Relaxed structures: amorphous SiO2/HfO2 with an oxide layer of 50% Nd and 50% Sm

Each slab has the added oxide between SiO2 below and HfO2 above. Learned potentials melted, quenched and relaxed it. DFT then relaxed only its middle, for up to 12 steps.

A slab (Hf24Nd4O108Si24Sm4), relaxed in r2SCAN:
164
Lattice="10.5 0 0 0 10.5 0 0 0 29" pbc="T T F"
O 9.89 1.242 5.023
O 2.17 0.05 5.063
O 4.675 0.869 5.088
O 7.197 1.579 5.266
O 4.207 8.718 5.425
O 5.341 3.475 5.544
Si 0.76 0.581 5.716
Si 3.661 10.243 5.693
Si 5.706 1.906 5.808
O 4.379 6.017 5.802
O 2.787 3.875 5.905
Si 8.631 1.666 6.016
Si 4.265 4.461 6.257
Si 4.683 7.5 6.415
O 0.191 9.733 6.422
O 1.183 1.843 6.641
O 8.65 3.185 6.605
O 0.354 4.46 6.573
O 6.298 7.531 6.677
Si 1.56 3.396 6.852
O 8.454 5.859 6.98
Si 9.352 4.511 7.209
O 8.646 0.603 7.258
O 3.704 10.429 7.318
O 5.608 1.663 7.425
Si 7.62 7.162 7.564
O 8.622 8.437 7.561
Si 9.533 9.768 7.565
O 3.813 7.754 7.771
O 4.452 4.374 7.882
Si 4.726 0.668 8.348
O 2.054 3.38 8.398
O 9.582 4.357 8.805
O 10.408 9.522 8.918
O 7.481 6.487 9.054
O 3.72 1.542 9.276
O 1.864 7.545 9.332
Si 3.468 7.533 9.322
O 5.596 10.356 9.415
Si 4.624 4.628 9.475
O 9.977 6.914 9.506
Si 8.894 5.731 9.614
Si 2.631 2.629 9.697
Si 0.433 8.186 9.711
O 4.253 6.179 9.837
O 3.43 3.908 10.333
O 5.961 4.087 10.263
O 3.933 8.68 10.305
O 1.593 2.045 10.757
Si 5.049 9.721 10.854
O 8.578 5.407 11.13
O 0.498 8.713 11.233
O 6.363 9.019 11.445
O 7.245 1.965 11.604
O 9.182 0.152 11.695
Si 6.251 3.272 11.71
O 9.81 2.702 11.809
O 4.317 0.047 12.004
Si 0.901 2.55 12.161
Si 9.831 9.265 12.236
Si 8.719 1.594 12.288
O 8.636 8.19 12.312
O 4.911 2.942 12.478
Nd 3.497 5.263 12.49
Si 7.863 5.654 12.56
O 1.602 3.908 12.688
O 6.647 6.75 12.672
O 7.061 4.235 12.779
O 2.918 7.293 12.807
Si 7.058 8.356 12.751
Nd 2.542 9.331 13.341
O 1.101 1.584 13.451
O 0.12 9.371 13.611
O 8.886 5.697 13.757
Sm 5.412 1.065 13.905
O 8.617 1.556 13.899
O 6.831 9.161 14.108
O 2.982 4.905 14.612
Hf 1.738 3.187 14.853
O 4.191 9.956 14.876
O 3.527 1.999 14.988
Nd 8.235 3.694 15.137
O 0.002 4.109 15.242
Sm 10.03 0.14 15.414
Sm 10.005 6.528 15.516
O 6.511 2.094 15.596
O 1.707 9.647 15.747
O 9.322 8.566 16.04
Hf 3.165 0.495 16.223
O 1.213 1.688 16.213
Si 3.14 5.388 16.155
O 7.755 5.937 16.277
O 4.653 5.667 16.515
O 1.942 6.464 16.562
Sm 7.134 8.602 16.633
O 2.417 4.047 16.811
O 7.774 0.188 17.3
O 4.923 0.341 17.508
O 7.754 3.501 17.469
Hf 6.499 1.799 17.564
Hf 6.415 5.25 17.659
O 10.3 0.126 17.833
Nd 1.151 8.647 17.816
O 5.237 3.471 17.892
O 10.306 3.535 17.942
O 10.325 6.637 17.884
O 5.924 7.185 18.069
O 2.458 0.48 18.314
Hf 0.949 1.848 18.267
Hf 1.21 5.061 18.289
O 3.178 8.563 18.734
O 8.066 8.601 18.858
O 2.912 5.657 19.125
O 2.116 3.186 19.193
O 7.895 5.371 19.233
Hf 8.871 10.466 19.222
Hf 8.864 3.518 19.349
O 7.747 1.748 19.35
Hf 4.411 7.129 19.379
Hf 4.119 10.409 19.362
Hf 4.013 3.674 19.451
Hf 9.101 7.011 19.473
O 10.249 1.733 19.892
O 4.865 1.772 19.874
O 10.431 5.212 19.949
O 5.284 5.255 19.884
O 10.391 8.738 19.879
O 5.302 8.901 19.991
O 3.936 0.037 21.547
O 9.186 0.035 21.54
O 3.945 3.531 21.546
O 9.196 3.524 21.542
O 3.938 7.04 21.55
O 9.19 7.034 21.542
O 1.214 0.035 21.741
O 6.464 0.033 21.742
O 1.223 3.532 21.734
O 6.473 3.532 21.734
O 1.216 7.034 21.741
O 6.465 7.035 21.743
Hf 0.102 1.784 22.026
Hf 5.351 1.784 22.029
Hf 0.107 5.28 22.025
Hf 5.356 5.282 22.03
Hf 0.101 8.785 22.027
Hf 5.349 8.786 22.035
Hf 2.685 0.035 23.131
Hf 7.937 0.033 23.127
Hf 2.689 3.532 23.128
Hf 7.94 3.529 23.125
Hf 2.687 7.034 23.131
Hf 7.94 7.032 23.127
O 3.98 1.785 23.503
O 9.23 1.779 23.5
O 3.983 5.283 23.499
O 9.234 5.278 23.493
O 3.978 8.79 23.507
O 9.23 8.784 23.497
O 1.537 1.788 23.556
O 6.79 1.786 23.555
O 1.543 5.282 23.554
O 6.795 5.28 23.555
O 1.538 8.785 23.554
O 6.79 8.783 23.557

A slab (Hf24Nd4O108Si24Sm4), relaxed in r2SCAN:
164
Lattice="10.5 0 0 0 10.5 0 0 0 29" pbc="T T F"
O 2.688 8.373 5.081
O 5.634 8.903 5.121
O 8.114 7.74 5.178
O 8.917 5.226 5.413
O 0.233 7.231 5.402
O 9.83 2.774 5.625
O 7.098 3.295 5.829
O 2.514 5.866 5.751
Si 9.237 6.753 5.841
Si 4.132 8.754 5.783
O 1.936 1.716 5.901
Si 1.753 7.309 5.928
Si 7.04 8.724 5.925
O 4.581 2.198 6.09
Si 8.638 3.799 6.126
O 4.945 4.82 6.071
O 7.721 10.191 6.144
O 3.812 10.216 6.391
O 10.269 0.332 6.497
Si 0.407 1.832 6.453
Si 5.612 3.394 6.495
Si 3.354 1.25 6.602
Si 3.883 5.871 6.646
O 4.424 7.41 6.671
Si 8.854 0.055 7.256
O 6.888 8.104 7.446
O 9.16 6.843 7.464
O 1.863 7.658 7.548
O 8.757 3.938 7.753
O 0.353 2.418 7.991
O 8.46 1.379 8.106
O 5.71 3.415 8.099
O 3.043 1.366 8.17
O 3.432 5.638 8.201
Si 8.254 7.881 8.318
O 9.001 9.326 8.301
Si 9.342 2.672 8.584
Si 2.546 6.866 8.826
Si 4.885 4.027 9.335
O 1.262 6.121 9.47
O 3.548 3.332 9.724
Si 2.953 1.76 9.764
O 8.005 7.338 9.773
O 3.288 7.745 9.914
O 1.414 1.711 10.216
O 9.481 2.852 10.168
O 5.738 4.873 10.329
O 3.826 1.011 10.874
Si 0.866 5.708 10.994
Si 0.417 2.637 11.078
O 1.001 4.129 11.149
O 9.804 6.052 11.251
Si 8.596 7.176 11.294
Si 3.249 7.429 11.548
Si 5.849 5.648 11.848
O 4.668 6.698 11.769
O 7.36 6.252 11.935
O 2.004 6.434 11.889
O 8.999 8.491 12.008
O 10.368 2.091 12.448
O 3.131 8.748 12.358
Si 3.893 1.529 12.509
O 5.472 1.881 12.704
O 2.883 2.725 12.718
O 6.968 10.203 12.842
Nd 8.585 3.915 12.868
O 5.838 4.484 12.946
Sm 9.491 10.432 13.156
O 3.627 0.332 13.584
Si 6.578 1.073 13.59
O 1.09 9.92 13.557
O 7.976 1.908 13.726
Si 2.613 9.523 13.741
O 10.22 4.614 13.969
O 5.571 6.545 14.362
Nd 6.676 8.57 14.476
Nd 1.484 3.176 14.62
Si 6.036 5.017 14.571
O 7.573 4.643 14.842
O 3.11 8.73 15.039
O 6.138 0.814 15.137
O 8.491 7.412 15.124
O 8.648 10.02 15.131
O 5.065 4.437 15.707
O 10.298 2.091 15.902
Sm 9.555 5.541 15.934
O 2.424 1.624 16.02
O 1.46 5.017 16.088
Sm 3.837 6.701 16.161
Sm 8.218 1.434 16.402
O 5.46 8.592 16.399
Nd 4.265 0.339 16.488
Hf 9.173 8.654 16.592
O 0.217 7.4 16.774
O 0.171 9.953 17.112
Hf 1 1.305 17.386
O 7.852 9.943 17.735
O 7.348 3.22 17.779
Hf 5.519 4.184 17.806
O 8.113 7.274 17.827
O 3.478 4.772 17.869
O 5.437 6.411 17.906
O 9.844 4.405 18.046
O 2.678 7.063 18.031
O 2.492 10.167 18.04
O 4.603 2.427 18.083
Hf 1.37 5.037 18.121
Hf 6.245 8.39 18.3
Hf 1.182 8.452 18.358
O 1.601 2.99 18.463
O 5.274 10.249 18.49
O 9.649 1.487 18.577
O 0.374 6.532 19.2
Hf 8.644 3.284 19.323
O 10.023 8.867 19.441
Hf 3.374 3.148 19.543
Hf 3.978 6.321 19.551
Hf 8.995 6.866 19.626
Hf 8.671 10.372 19.581
O 4.845 8.15 19.747
Hf 3.699 9.995 19.706
O 5.061 4.56 19.762
O 7.986 5.079 20.026
O 2.782 1.329 20.147
O 7.661 1.55 20.133
O 2.393 4.986 20.098
O 7.571 8.537 20.061
O 2.295 8.568 20.128
O 3.631 3.228 21.744
O 8.882 3.221 21.746
O 3.637 6.721 21.744
O 8.886 6.723 21.743
O 3.636 10.219 21.747
O 8.885 10.22 21.746
O 1.106 3.221 21.941
O 6.356 3.222 21.94
O 1.112 6.724 21.936
O 6.361 6.723 21.943
O 1.109 10.222 21.941
O 6.359 10.221 21.938
Hf 2.222 1.472 22.23
Hf 7.473 1.472 22.23
Hf 2.225 4.973 22.228
Hf 7.473 4.972 22.229
Hf 2.228 8.473 22.23
Hf 7.477 8.472 22.231
Hf 4.885 3.222 23.327
Hf 10.136 3.221 23.33
Hf 4.89 6.722 23.33
Hf 10.143 6.722 23.325
Hf 4.893 10.22 23.328
Hf 10.14 10.22 23.329
O 3.596 1.478 23.699
O 8.845 1.473 23.703
O 3.593 4.975 23.704
O 8.846 4.975 23.7
O 3.601 8.471 23.704
O 8.852 8.473 23.703
O 0.786 1.471 23.757
O 6.036 1.47 23.753
O 0.786 4.972 23.751
O 6.035 4.971 23.754
O 0.792 8.47 23.753
O 6.042 8.473 23.755

A slab (Hf24Nd4O108Si24Sm4), relaxed in r2SCAN:
164
Lattice="10.5 0 0 0 10.5 0 0 0 30" pbc="T T F"
O 8.064 9.692 5.475
O 6.904 7.275 5.716
O 8.141 2.042 5.916
O 1.685 6.778 5.986
O 9.667 7.594 5.991
O 1.143 9.414 5.98
O 4.306 6.373 6.113
Si 8.178 8.204 6.18
O 1.596 1.596 6.294
O 2.412 4.269 6.354
Si 8.206 0.493 6.47
Si 0.683 7.931 6.514
Si 2.838 5.842 6.64
O 10.346 3.455 6.669
Si 5.647 7.048 6.769
Si 0.858 0.258 6.862
Si 1.409 3.101 6.927
O 9.749 0.4 6.984
Si 8.802 3.103 6.993
O 8.108 4.556 7.168
O 5.395 8.51 7.498
O 6.993 0.261 7.565
O 7.948 8.412 7.801
O 6.148 6.028 7.917
O 0.767 7.976 8.144
O 2.857 6.079 8.234
Si 6.639 9.309 8.233
O 8.52 2.298 8.389
O 1.36 10.481 8.385
O 1.627 2.932 8.514
Si 7.375 5.182 8.485
Si 0.899 9.18 9.235
O 6.852 3.969 9.419
O 8.152 6.198 9.507
O 6.177 9.86 9.644
Si 3.173 5.478 9.702
O 3.448 3.888 9.816
Si 2.343 2.701 9.948
Si 7.992 2.841 9.868
O 10.05 9.105 10.146
O 2.977 1.256 10.333
O 2.104 9.196 10.332
O 1.814 5.929 10.461
O 4.446 6.108 10.49
O 9.23 3.561 10.651
O 7.416 1.747 10.906
Si 7.587 6.73 10.934
O 6.353 7.782 10.92
O 1.271 3.09 11.081
Si 5.842 9.31 11.107
Si 2.839 10.357 11.231
O 4.311 9.637 11.488
O 6.875 5.511 11.744
Si 9.897 8.554 11.681
Si 10.405 3.585 11.787
Si 5.247 5.609 11.812
O 8.785 7.359 11.772
Si 1.27 6.228 11.92
O 4.727 4.139 12.172
O 0.705 7.702 12.169
O 6.79 10.025 12.185
O 0.068 5.181 12.254
Si 7.03 1.122 12.381
O 2.147 0.174 12.651
O 5.51 1.659 12.738
O 9.582 9.659 12.729
O 2.408 6.046 13.039
O 10.18 2.826 13.141
O 4.965 6.636 13.067
Si 4.913 3.037 13.327
O 7.985 1.403 13.614
Sm 10.37 0.77 13.889
Si 3.556 6.794 13.893
O 3.457 2.704 13.971
O 3.271 8.27 14.445
O 5.791 3.617 14.55
Nd 9.613 6.169 14.562
Nd 3.357 0.315 14.755
O 7.812 7.396 14.963
O 3.796 5.867 15.203
Sm 6.331 5.763 15.497
O 8.332 4.69 15.563
O 1.314 0.61 15.695
Nd 7.734 2.309 15.808
Hf 3.529 3.725 15.779
O 9.195 0.164 15.965
O 6.301 0.454 16.204
O 1.736 4.117 16.192
O 0.249 7.239 16.215
Sm 7.588 9.129 16.366
O 3.96 1.915 16.529
Sm 3.201 7.689 16.719
O 3.875 9.79 16.824
O 5.518 7.43 16.892
O 5.026 4.491 16.96
O 9.628 2.458 17.133
Hf 0.132 0.745 17.347
Hf 4.96 0.672 17.72
Nd 0.426 4.14 18.011
Hf 0.154 7.642 18.089
O 6.865 2.409 18.24
O 1.914 6.293 18.156
O 1.266 9.366 18.242
O 8.904 8.601 18.277
O 1.41 2.037 18.372
O 7.048 5.733 18.448
O 6.36 9.396 18.57
Hf 5.658 4.047 18.745
Hf 5.723 7.368 18.846
O 9.883 6.123 19.09
O 9.168 0.562 19.226
O 4.283 2.763 19.16
O 3.804 7.97 19.192
O 3.781 0.351 19.455
O 4.65 5.663 19.587
Hf 8.11 2.183 19.838
O 9.292 3.766 19.834
Hf 2.607 2.137 19.926
Hf 2.728 6.016 19.942
Hf 2.486 9.419 19.909
Hf 7.908 9.525 19.868
Hf 8.276 5.531 20.025
O 1.871 4.149 20.241
O 7.124 7.551 20.413
O 6.892 0.634 20.528
O 6.838 3.999 20.491
O 1.508 7.606 20.484
O 1.459 0.531 20.564
O 2.797 2.324 22.106
O 8.053 2.32 22.114
O 2.801 5.819 22.106
O 8.052 5.813 22.111
O 2.797 9.317 22.105
O 8.046 9.323 22.113
O 0.273 2.324 22.31
O 5.522 2.32 22.299
O 0.274 5.823 22.303
O 5.525 5.819 22.308
O 0.267 9.32 22.297
O 5.521 9.322 22.308
Hf 1.383 0.57 22.586
Hf 6.637 0.572 22.597
Hf 1.388 4.074 22.591
Hf 6.639 4.069 22.594
Hf 1.387 7.573 22.588
Hf 6.635 7.571 22.594
Hf 4.049 2.319 23.69
Hf 9.301 2.321 23.701
Hf 4.049 5.819 23.694
Hf 9.302 5.82 23.696
Hf 4.046 9.319 23.692
Hf 9.3 9.319 23.695
O 2.75 0.57 24.058
O 5.191 0.574 24.118
O 8.003 0.574 24.073
O 10.445 0.565 24.114
O 2.751 4.075 24.069
O 5.194 4.065 24.113
O 8.004 4.069 24.072
O 10.447 4.075 24.119
O 2.754 7.572 24.063
O 5.195 7.569 24.118
O 8.006 7.569 24.064
O 10.448 7.572 24.116

A slab (Hf24Nd4O108Si24Sm4), relaxed in r2SCAN:
164
Lattice="10.5 0 0 0 10.5 0 0 0 29" pbc="T T F"
O 3.106 8.949 5.043
O 0.48 10.253 5.072
O 5.95 8.423 5.194
O 4.925 0.256 5.524
O 8.492 9.428 5.631
Si 4.584 9.181 5.721
O 8.967 1.576 5.772
Si 1.683 9.349 5.766
O 7.892 6.78 5.869
Si 9.61 0.079 5.95
Si 7.364 8.308 6.038
O 0.907 7.991 6.159
O 6.48 2.259 6.287
O 8.209 4.13 6.463
O 10.202 5.732 6.582
Si 5.309 1.259 6.728
Si 8.014 2.541 6.694
Si 8.597 5.654 6.813
O 3.987 2.076 7.096
O 2.145 10.183 7.078
Si 0.682 6.831 7.238
O 4.511 8.769 7.315
O 10.131 0.107 7.508
O 2.105 6.207 7.609
O 7.072 8.589 7.622
O 5.833 0.377 7.99
Si 1.116 0.447 8.071
O 1.533 2.036 8.056
O 8.243 2.182 8.266
Si 3.064 2.583 8.294
Si 5.747 9.278 8.26
O 3.358 4.165 8.362
O 8.265 6.064 8.363
O 0.012 7.313 8.642
Si 2.675 5.5 8.929
Si 9.192 6.824 9.457
Si 7.588 1.609 9.629
O 1.126 10.443 9.611
O 7.645 0.005 9.741
O 3.559 1.982 9.741
O 1.412 4.895 9.74
O 5.738 8.704 9.72
O 6.164 2.313 9.855
O 3.397 6.541 9.988
O 3.593 9.681 10.102
O 8.513 8.085 10.151
Si 4.851 1.913 10.731
O 9.39 5.786 10.697
Nd 0.068 3.557 10.781
Si 2.151 9.894 10.75
O 8.563 2.03 10.888
Si 7.932 9.367 10.87
Si 5.006 9.367 11.026
O 1.8 8.401 11.342
O 5.123 0.481 11.429
Si 3.032 7.248 11.45
O 6.646 9.146 11.834
O 9.098 10.007 11.826
O 4.761 2.969 11.95
O 2.194 0.418 12.009
O 4.374 8.144 11.968
Si 8.985 1.093 12.227
O 10.484 1.606 12.36
O 1.702 3.197 12.371
Si 9.164 5.929 12.383
O 2.647 6.269 12.625
O 9.733 4.443 12.756
O 7.683 6.338 12.756
Si 1.618 1.654 12.951
O 10.328 6.859 13.015
O 7.984 1.272 13.438
Si 4.505 2.884 13.536
O 3.132 2.032 13.845
Nd 1.255 5.027 13.833
Sm 6.456 7.892 13.762
O 4.439 4.406 14.084
Nd 0.559 8.66 14.183
O 1.144 0.839 14.376
O 5.497 2.054 14.488
O 8.468 8.544 14.783
O 5.736 9.884 14.757
O 2.703 8.907 14.927
Hf 6.985 0.85 15.12
O 5.04 6.756 15.198
Sm 3.672 0.313 15.287
Si 4.996 5.162 15.421
O 1.009 6.634 15.635
O 0.415 3.568 15.869
O 8.944 0.775 15.974
O 6.399 4.582 15.979
Hf 0.333 1.61 16.076
O 3.741 4.976 16.476
Sm 3.139 7.474 16.5
O 0.193 9.454 16.479
Hf 8.774 8.917 16.655
O 6.859 2.051 16.857
O 2.016 0.947 17.159
Sm 0.028 5.42 17.218
O 7.097 10.034 17.166
O 4.573 0.494 17.409
O 9.031 7.146 17.729
Hf 6.649 3.793 17.777
O 10.25 1.553 18.047
Hf 8.246 1.146 18.062
O 2.047 6.036 18.063
O 5.588 5.421 18.399
O 4.888 8.186 18.352
O 2.251 8.706 18.357
O 4.789 3.014 18.452
O 8.583 3.509 18.468
Hf 3.591 4.717 18.491
Hf 0.686 10.038 18.548
Hf 3.36 1.564 18.622
O 9.161 9.741 18.6
Hf 5.696 10.009 18.804
O 2.182 3.303 18.882
O 7.135 0.823 19.651
Hf 5.766 6.949 19.653
Hf 1.855 7.239 19.696
Hf 8.877 7.762 19.713
O 7.046 8.584 19.688
Nd 10.484 3.025 19.879
O 0.301 8.485 19.932
O 4.116 0.355 19.978
O 0.345 5.813 20.003
O 0.76 0.776 20.113
O 3.78 6.102 20.073
O 7.593 6.122 20.098
O 2.192 1.977 21.733
O 5.693 1.976 21.737
O 9.193 1.977 21.737
O 2.194 7.228 21.743
O 5.693 7.224 21.74
O 9.196 7.228 21.739
O 2.196 4.701 21.932
O 5.695 4.698 21.934
O 9.196 4.701 21.937
O 2.196 9.949 21.935
O 5.696 9.948 21.931
O 9.194 9.949 21.933
Hf 0.444 0.564 22.218
Hf 3.947 0.562 22.217
Hf 7.446 0.564 22.22
Hf 0.446 5.816 22.224
Hf 3.946 5.815 22.222
Hf 7.446 5.813 22.222
Hf 2.195 3.226 23.319
Hf 5.694 3.226 23.323
Hf 9.195 3.226 23.323
Hf 2.194 8.478 23.327
Hf 5.695 8.477 23.324
Hf 9.194 8.477 23.324
O 0.445 1.931 23.69
O 3.945 1.93 23.688
O 7.446 1.93 23.694
O 0.448 4.371 23.747
O 3.945 4.372 23.747
O 7.444 4.371 23.749
O 0.444 7.182 23.698
O 3.946 7.181 23.696
O 7.445 7.181 23.693
O 0.444 9.625 23.747
O 3.946 9.623 23.748
O 7.443 9.622 23.748

A slab (Hf24Nd4O108Si24Sm4), relaxed in r2SCAN:
164
Lattice="10.5 0 0 0 10.5 0 0 0 30" pbc="T T F"
O 5.563 3.87 5.464
O 8.309 4.967 5.478
O 2.836 3.386 5.698
O 0.028 6.51 5.737
O 0.514 9.245 5.853
O 0.252 3.848 5.961
O 1.137 1.319 6.155
Si 7.028 4.199 6.165
Si 9.777 5.136 6.2
Si 4.324 3.213 6.34
O 6.629 0.207 6.358
O 9.182 0.542 6.377
O 7.637 2.713 6.374
Si 1.472 2.885 6.434
O 4.456 1.588 6.468
O 4.326 9.26 6.517
Si 0.607 7.782 6.567
Si 0.201 0.11 6.688
Si 5.103 0.162 6.91
Si 7.81 1.194 6.873
O 2.194 7.564 6.886
O 6.644 5.121 7.461
Si 3.623 8.075 7.456
O 4.559 6.758 7.67
O 4.365 4.037 7.762
O 9.522 5.233 7.787
O 10.154 7.907 7.891
O 1.792 2.909 8.026
Si 5.218 5.362 8.229
O 0.399 10.289 8.31
O 5.194 0.178 8.518
O 7.838 1.337 8.475
O 3.38 8.829 8.882
Si 10.381 8.952 9.123
Si 9.151 5.222 9.34
O 2.748 0.739 9.363
Si 1.97 2.129 9.416
O 8.759 8.914 9.54
Si 3.976 10.209 9.481
O 8.621 3.72 9.588
O 8.076 6.371 9.719
Si 7.816 2.329 9.792
O 5.431 5.32 9.805
O 0.952 7.896 9.913
O 0.581 2.058 10.241
O 2.954 3.038 10.312
O 6.355 2.853 10.367
O 10.433 5.478 10.35
Si 7.984 7.836 10.427
O 2.505 5.664 10.749
O 6.452 8.294 10.66
Si 1.085 6.557 10.771
O 0.029 9.982 10.753
O 8.623 1.469 10.923
Si 5.899 4.318 11.004
O 4.53 10.076 10.988
Si 10.176 1.023 11.105
Si 2.936 4.184 11.373
Si 5.449 8.965 11.754
O 4.48 4.338 11.913
O 8.691 7.726 11.916
O 6.983 4.913 11.985
O 1.138 7.071 12.325
O 4.503 7.845 12.38
O 0.036 1.057 12.714
O 2.104 4.045 12.761
Sm 10.302 8.96 12.851
O 6.325 9.751 12.913
Nd 3.186 6.363 13.181
Sm 8.17 5.993 13.428
Sm 0.562 2.831 13.938
O 9.411 4.168 14.084
Si 7.099 9.413 14.301
O 8.677 9.845 14.314
O 9.886 7.286 14.448
O 6.889 7.792 14.532
O 3.297 9.529 15.051
O 4.32 6.922 15.197
O 1.864 7.23 15.309
O 7.038 5.269 15.533
O 6.545 10.212 15.626
Si 3.235 8.063 15.685
Si 0.236 7.104 15.785
O 10.411 2.301 16.155
Sm 8.862 4.121 16.239
Hf 6.177 6.836 16.178
Nd 9.017 0.249 16.532
O 10.44 5.728 16.548
Nd 4.566 0.165 16.622
O 3.78 2.282 16.748
O 0.116 8.472 16.725
O 7.656 7.668 17.132
O 3.759 8.318 17.182
O 7.812 2.113 17.293
Nd 0.556 2.827 18.532
Hf 3.919 3.136 18.451
O 5.68 4.275 18.546
O 2.333 4.423 18.512
O 0.154 0.45 18.551
O 5.516 6.909 18.557
O 8.753 9.578 18.632
O 8.92 4.102 18.711
Hf 0.345 8.57 18.703
O 5.631 9.473 18.739
O 2.231 9.573 18.797
Hf 7.149 2.91 18.963
Hf 7.367 8.082 19.013
O 5.343 1.728 19.079
O 1.821 7.163 19.208
Hf 3.77 8.224 19.187
O 9.477 7.131 19.331
O 2.617 1.907 19.375
O 7.574 1.427 20.24
Hf 2.248 5.472 20.226
Hf 5.572 5.559 20.205
Hf 5.793 0.208 20.299
Hf 9.245 0.297 20.263
Hf 1.84 0.386 20.272
Hf 9.009 5.437 20.259
O 7.284 6.636 20.445
O 0.205 1.657 20.647
O 0.396 4.611 20.622
O 3.923 6.759 20.576
O 3.917 4.203 20.672
O 7.282 4.16 20.726
O 0.283 9.389 20.724
O 3.904 9.73 20.712
O 7.36 9.43 20.764
O 2.101 0.144 22.383
O 5.606 0.141 22.382
O 9.104 0.145 22.383
O 2.11 5.394 22.396
O 5.609 5.393 22.396
O 9.112 5.398 22.402
O 2.105 2.867 22.587
O 5.608 2.866 22.585
O 9.108 2.87 22.591
O 2.11 8.114 22.58
O 5.608 8.112 22.581
O 9.109 8.117 22.588
Hf 0.358 3.985 22.884
Hf 3.858 3.982 22.876
Hf 7.357 3.984 22.881
Hf 0.36 9.232 22.864
Hf 3.859 9.23 22.863
Hf 7.357 9.23 22.866
Hf 2.104 1.392 23.971
Hf 5.606 1.392 23.97
Hf 9.105 1.392 23.972
Hf 2.111 6.647 23.978
Hf 5.609 6.646 23.979
Hf 9.111 6.649 23.985
O 0.353 0.097 24.34
O 3.856 0.099 24.334
O 7.354 0.098 24.339
O 0.355 2.539 24.405
O 3.856 2.54 24.4
O 7.354 2.539 24.404
O 0.366 5.351 24.36
O 3.861 5.351 24.351
O 7.359 5.351 24.356
O 0.363 7.795 24.398
O 3.859 7.796 24.399
O 7.357 7.794 24.4

A slab (Hf24Nd4O108Si24Sm4), relaxed in r2SCAN:
164
Lattice="10.5 0 0 0 10.5 0 0 0 29" pbc="T T F"
O 8.124 0.929 5.009
O 9.106 3.44 5.21
O 7.974 6.078 5.153
O 7.489 8.835 5.226
O 5.513 0.102 5.322
O 0.269 1.223 5.281
Si 9.298 1.867 5.647
Si 7.098 10.354 5.671
O 2.879 0.58 5.822
O 4.642 2.486 5.914
Si 8.251 4.642 5.932
O 5.643 7.14 5.947
Si 7.268 7.373 5.907
O 6.774 4.021 6.132
O 1.047 9.253 6.086
Si 1.318 0.357 6.202
Si 4.408 0.924 6.206
O 4.247 4.987 6.169
O 2.831 7.26 6.265
Si 5.257 3.793 6.601
Si 4.265 6.544 6.589
Si 1.547 7.996 6.992
O 7.22 0.104 7.283
O 9.171 1.807 7.268
O 9.016 5.047 7.321
O 0.276 7.023 7.275
O 8.074 7.434 7.34
O 1.049 0.831 7.739
O 4.71 0.629 7.796
Si 9.333 6.546 7.895
O 5.75 8.758 8.099
O 5.366 3.629 8.213
O 4.401 6.579 8.211
Si 6.03 10.327 8.337
Si 10.263 1.562 8.42
O 2.059 8.61 8.4
O 2.837 3.448 8.773
O 0.251 2.954 9.029
Si 5.175 7.66 9.115
Si 4.319 3.706 9.468
O 9.311 6.468 9.511
O 9.404 0.786 9.56
O 6.778 0.033 9.765
Si 1.62 3.166 9.809
Si 2.435 8.412 9.92
O 4.111 8.546 10.03
O 6.19 6.959 10.095
O 2.099 6.899 10.325
Si 8.097 0.718 10.511
O 4.928 2.67 10.544
O 3.959 4.981 10.491
O 1.38 4.46 10.733
O 2.06 1.935 10.753
O 7.479 2.138 11.026
Si 2.525 5.543 11.081
Si 9.455 6.966 11.079
O 10.315 8.31 11.092
O 2.172 9.472 11.062
Si 5.975 2.191 11.708
Si 6.414 7.219 11.707
O 8.022 7.261 11.817
Hf 4.077 9.829 11.924
O 8.678 10.494 11.87
O 5.494 0.719 12.122
O 5.89 8.705 12.126
O 10.222 6.014 12.173
Si 1.971 1.85 12.394
O 0.307 1.689 12.628
O 5.723 6.105 12.577
O 2.53 5.876 12.655
Sm 1.055 7.901 12.835
O 2.841 0.628 12.923
O 5.993 3.114 13.03
Si 9.714 0.551 13.062
O 2.43 3.225 13.094
O 3.339 8.586 13.285
Sm 4.425 4.72 13.544
Nd 0.518 4.455 13.816
O 10.494 9.789 13.761
Sm 7.267 9.46 14.03
O 8.657 1.077 14.151
O 5.491 8.373 14.817
Si 3.908 8.58 14.81
O 8.896 4.639 15.015
O 0.562 6.573 15.04
Nd 7.25 2.759 15.087
O 6.213 0.535 15.197
O 0.446 2.531 15.424
O 8.086 7.733 15.417
O 5.568 4.635 15.47
O 3.313 7.247 15.477
O 3.345 9.957 15.503
Nd 1.112 0.086 15.761
O 2.484 4.561 16.081
Hf 9.231 6.235 16.056
Hf 4.778 0.597 16.616
O 3.189 2.106 16.591
Hf 1.968 6.549 16.744
Sm 5.956 7.135 16.741
Hf 4.412 3.825 16.932
O 5.921 2.383 16.95
Hf 1.364 3.064 17.015
O 0.998 8.649 17.115
O 5.138 9.163 17.341
O 0.317 5.386 17.409
O 4.164 5.84 17.568
O 7.896 6.115 17.647
O 0.727 1.102 17.74
O 4.608 0.74 18.6
O 2.021 6.942 18.749
O 8.547 1.98 18.884
O 4.693 3.679 18.863
O 0.862 3.345 18.978
O 5.639 7.369 19.21
Hf 0.922 8.715 19.16
Hf 4.739 9.327 19.33
Hf 10.295 1.574 19.445
Nd 6.333 1.988 19.539
Hf 0.832 5.404 19.514
O 9.975 7.248 19.492
Hf 4.572 5.588 19.575
Hf 8.138 6.223 19.648
O 2.719 9.422 19.913
O 10.14 10.098 19.922
O 9.453 4.81 20.091
O 6.48 4.948 20.096
O 6.304 10.125 20.148
O 2.716 4.944 20.154
O 0.991 0.917 21.722
O 4.49 0.924 21.719
O 7.991 0.924 21.721
O 0.994 6.167 21.726
O 4.491 6.175 21.723
O 7.99 6.176 21.726
O 0.993 3.641 21.916
O 4.492 3.649 21.919
O 7.995 3.65 21.914
O 0.991 8.89 21.907
O 4.492 8.897 21.921
O 7.99 8.898 21.919
Hf 2.741 4.762 22.209
Hf 6.243 4.766 22.204
Hf 9.745 4.764 22.207
Hf 2.74 10.011 22.2
Hf 6.241 10.014 22.206
Hf 9.742 10.013 22.201
Hf 0.991 2.173 23.307
Hf 4.49 2.176 23.305
Hf 7.992 2.18 23.303
Hf 0.992 7.428 23.305
Hf 4.491 7.426 23.31
Hf 7.991 7.429 23.31
O 2.74 0.881 23.672
O 6.238 0.886 23.675
O 9.74 0.883 23.674
O 2.739 3.323 23.737
O 6.244 3.326 23.729
O 9.742 3.325 23.734
O 2.744 6.133 23.68
O 6.239 6.135 23.678
O 9.742 6.135 23.679
O 2.736 8.575 23.731
O 6.242 8.577 23.738
O 9.745 8.578 23.73
